Relaxed surfaces of SbSe26Mg26Al (F-43m)

Miller indices refer to the conventional cell with roughly a = 17.7 Å. A slab's termination, or an adsorbate's site, needn't be the most stable one. Unless it was free, the lattice is the bulk crystal's, which may come from another functional.

A (110) slab (2 Al, 52 Mg, 2 Sb and 52 Se atoms), relaxed in r2SCAN:
108
Lattice="12.6474 0 0 0 17.8861 0 0 0 24.9697" pbc="T T F"
Se 2.164 3.174 6.947
Se 10.484 3.174 6.947
Se 6.324 3.07 7.031
Se 2.191 14.472 7.036
Se 10.456 14.472 7.036
Se 6.324 9.055 7.143
Se 2.132 9.106 7.218
Se 10.515 9.106 7.218
Se 6.324 14.602 7.429
Mg 0 15.734 7.399
Mg 0 4.217 7.609
Mg 4.246 4.331 7.581
Mg 8.402 4.331 7.581
Mg 0 10.268 7.746
Mg 4.257 10.276 7.747
Mg 8.391 10.276 7.747
Mg 4.114 15.895 7.709
Mg 8.534 15.895 7.709
Mg 2.162 1.592 8.973
Mg 10.485 1.592 8.973
Sb 0 17.873 8.996
Mg 6.324 1.573 9.084
Se 4.268 0.022 9.222
Se 8.38 0.022 9.222
Se 0 6.119 9.343
Se 4.228 6.149 9.345
Se 8.419 6.149 9.345
Mg 2.111 7.606 9.285
Mg 6.324 7.632 9.274
Mg 10.537 7.606 9.285
Mg 2.114 13.462 9.355
Mg 10.534 13.462 9.355
Al 6.324 13.441 9.491
Se 0 12.014 9.56
Se 4.341 12.05 9.608
Se 8.307 12.05 9.608
Se 2.137 3.071 11.208
Se 6.324 3.068 11.241
Se 10.511 3.071 11.208
Mg 0 16.463 11.316
Mg 0 4.501 11.352
Mg 4.216 4.572 11.396
Mg 8.432 4.572 11.396
Se 2.136 14.947 11.449
Se 6.324 14.912 11.417
Se 10.511 14.947 11.449
Mg 4.173 16.497 11.39
Mg 8.474 16.497 11.39
Se 2.109 9.037 11.49
Se 6.324 8.985 11.489
Se 10.538 9.037 11.49
Mg 0 10.518 11.657
Mg 4.255 10.468 11.741
Mg 8.392 10.468 11.741
Mg 2.069 1.525 13.229
Mg 10.579 1.525 13.229
Mg 6.324 1.575 13.313
Se 0 0.042 13.48
Se 4.215 0.094 13.48
Se 8.433 0.094 13.48
Se 4.187 6.004 13.521
Se 8.46 6.004 13.521
Se 0 5.969 13.553
Mg 2.15 7.554 13.58
Mg 10.497 7.554 13.58
Mg 6.324 13.444 13.618
Mg 2.108 13.515 13.574
Mg 10.539 13.515 13.574
Mg 6.324 7.52 13.654
Se 0 12.011 13.729
Se 4.187 12.014 13.762
Se 8.46 12.014 13.762
Se 1.983 3.107 15.362
Se 6.324 3.07 15.409
Se 10.664 3.107 15.362
Al 0 4.498 15.479
Mg 4.21 4.519 15.614
Mg 8.437 4.519 15.614
Se 2.095 15.092 15.625
Se 6.324 15.062 15.627
Se 10.552 15.092 15.625
Se 2.056 8.965 15.748
Se 10.591 8.965 15.748
Mg 4.213 16.549 15.684
Mg 8.434 16.549 15.684
Mg 0 16.575 15.696
Mg 0 10.516 15.886
Sb 6.324 8.929 15.974
Mg 4.161 10.535 15.997
Mg 8.486 10.535 15.997
Mg 2.067 1.333 17.223
Mg 6.324 1.325 17.224
Mg 10.58 1.333 17.223
Mg 2.21 6.952 17.261
Mg 10.437 6.952 17.261
Mg 6.324 13.16 17.361
Mg 2.078 13.274 17.389
Mg 10.569 13.274 17.389
Se 0 5.659 17.541
Mg 6.324 6.791 17.571
Se 0 0.112 17.827
Se 4.191 0.163 17.752
Se 8.456 0.163 17.752
Se 4.132 5.529 17.934
Se 8.515 5.529 17.934
Se 0 12.013 17.939
Se 4.16 12.117 18.023
Se 8.487 12.117 18.023

A (331) slab (3 Al, 78 Mg, 3 Sb and 78 Se atoms), relaxed in r2SCAN with the first 54 atoms held:
162
Lattice="12.6474 0 0 6.3237 27.5643 0 0 0 25.6634" pbc="T T F"
Mg 12.647 0.917 11.263
Mg 4.171 0.983 11.338
Mg 8.476 0.983 11.338
Mg 6.324 10.141 11.312
Mg 10.528 10.148 11.31
Mg 14.767 10.148 11.31
Mg 8.476 19.344 11.274
Mg 16.818 19.344 11.274
Mg 12.647 19.318 11.371
Se 6.324 17.783 11.553
Se 8.456 27.034 11.627
Se 16.839 27.034 11.627
Se 4.218 8.703 11.65
Se 8.43 8.703 11.65
Se 12.647 8.701 11.651
Se 10.515 17.861 11.691
Se 14.78 17.861 11.691
Se 12.647 27.026 11.785
Mg 10.572 22.71 12.634
Mg 14.722 22.71 12.634
Mg 2.163 4.39 12.667
Mg 6.324 4.367 12.672
Mg 10.484 4.39 12.667
Mg 4.249 13.542 12.721
Mg 8.399 13.542 12.721
Mg 12.647 13.551 12.685
Mg 6.324 22.734 12.663
Se 4.273 2.907 13.016
Se 8.374 2.907 13.016
Sb 12.647 2.902 13.018
Se 6.324 12.07 12.963
Se 10.537 12.09 13.02
Se 14.758 12.09 13.02
Se 8.434 21.277 13.015
Se 16.861 21.277 13.015
Se 12.647 21.285 13.075
Mg 4.226 7.735 14.033
Mg 8.421 7.735 14.033
Mg 12.647 7.681 14.045
Al 12.647 26.114 14.044
Mg 8.42 26.167 14.031
Mg 16.875 26.167 14.031
Mg 6.324 16.875 14.068
Mg 10.55 16.928 14.054
Mg 14.745 16.928 14.054
Se 2.141 6.332 14.4
Se 6.324 6.288 14.383
Se 10.506 6.332 14.4
Se 4.183 15.509 14.353
Se 8.465 15.509 14.353
Se 12.647 15.477 14.387
Se 6.324 24.666 14.385
Se 10.659 24.745 14.366
Se 14.636 24.745 14.366
Se 4.226 7.595 7.384
Se 8.421 7.595 7.384
Se 12.647 7.591 7.444
Se 10.464 16.398 7.401
Se 14.831 16.398 7.401
Se 8.459 25.869 7.42
Se 16.835 25.869 7.42
Mg 12.647 17.652 7.483
Mg 6.324 8.865 7.597
Se 12.647 26.04 7.563
Mg 6.324 27.092 7.643
Mg 2.112 8.834 7.687
Mg 10.535 8.834 7.687
Se 6.324 16.633 7.667
Mg 4.118 17.892 7.749
Mg 8.529 17.892 7.749
Mg 10.492 27.225 7.796
Mg 14.803 27.225 7.796
Sb 12.647 20.1 8.55
Se 12.647 1.824 8.669
Se 6.324 11.134 8.757
Se 10.52 11.148 8.796
Se 14.775 11.148 8.796
Se 8.401 20.225 8.758
Se 16.894 20.225 8.758
Se 4.143 1.955 8.902
Se 8.505 1.955 8.902
Mg 10.538 21.625 8.916
Mg 14.757 21.625 8.916
Mg 4.241 12.51 8.976
Mg 8.406 12.51 8.976
Mg 12.647 12.483 8.956
Mg 6.324 21.56 9.07
Mg 6.324 3.2 9.152
Mg 1.931 3.082 9.665
Mg 10.717 3.082 9.665
Mg 4.245 6.848 9.853
Mg 8.402 6.848 9.853
Mg 12.647 6.8 9.911
Mg 10.552 16.013 9.945
Mg 14.743 16.013 9.945
Mg 8.439 25.149 9.896
Mg 16.856 25.149 9.896
Al 6.324 15.987 9.973
Mg 12.647 25.135 9.97
Se 6.324 23.724 10.238
Se 6.324 5.391 10.26
Se 2.156 5.462 10.25
Se 10.492 5.462 10.25
Se 4.33 14.638 10.304
Se 8.317 14.638 10.304
Se 12.647 14.557 10.289
Se 10.523 23.726 10.252
Se 14.772 23.726 10.252
Mg 4.189 2.028 15.521
Mg 8.458 2.028 15.521
Mg 6.324 11.139 15.507
Mg 8.427 20.383 15.545
Mg 16.868 20.383 15.545
Se 6.324 0.419 15.563
Se 4.178 9.707 15.618
Se 8.47 9.707 15.618
Mg 10.486 11.313 15.586
Mg 14.809 11.313 15.586
Se 6.324 18.889 15.604
Se 10.554 18.949 15.607
Se 14.741 18.949 15.607
Mg 12.647 20.44 15.576
Se 2.145 0.492 15.724
Se 10.502 0.492 15.724
Mg 12.647 1.93 15.683
Se 12.647 9.694 15.724
Mg 2.084 5.161 16.821
Mg 10.564 5.161 16.821
Mg 6.324 5.247 16.895
Mg 6.324 23.645 16.946
Mg 12.647 14.52 16.973
Sb 6.324 13.241 17.141
Mg 3.986 14.609 17.064
Mg 8.661 14.609 17.064
Se 8.44 22.294 17.102
Se 16.854 22.294 17.102
Mg 10.575 23.598 17.069
Mg 14.72 23.598 17.069
Se 4.223 3.864 17.183
Se 8.425 3.864 17.183
Se 12.647 3.835 17.274
Se 10.629 13.061 17.289
Se 14.666 13.061 17.289
Se 12.647 22.21 17.294
Al 12.647 8.209 17.568
Mg 4.213 8.306 17.712
Mg 8.435 8.306 17.712
Mg 6.324 17.409 17.742
Mg 10.584 17.661 17.808
Mg 14.711 17.661 17.808
Mg 8.442 26.604 17.826
Mg 12.647 26.591 17.783
Mg 16.853 26.604 17.826
Se 1.955 7.323 18.429
Se 10.692 7.323 18.429
Se 6.324 7.274 18.515
Se 12.647 16.549 18.551
Se 4.143 16.647 18.612
Se 8.504 16.647 18.612
Se 6.324 25.618 18.591
Se 10.556 25.63 18.621
Se 14.739 25.63 18.621
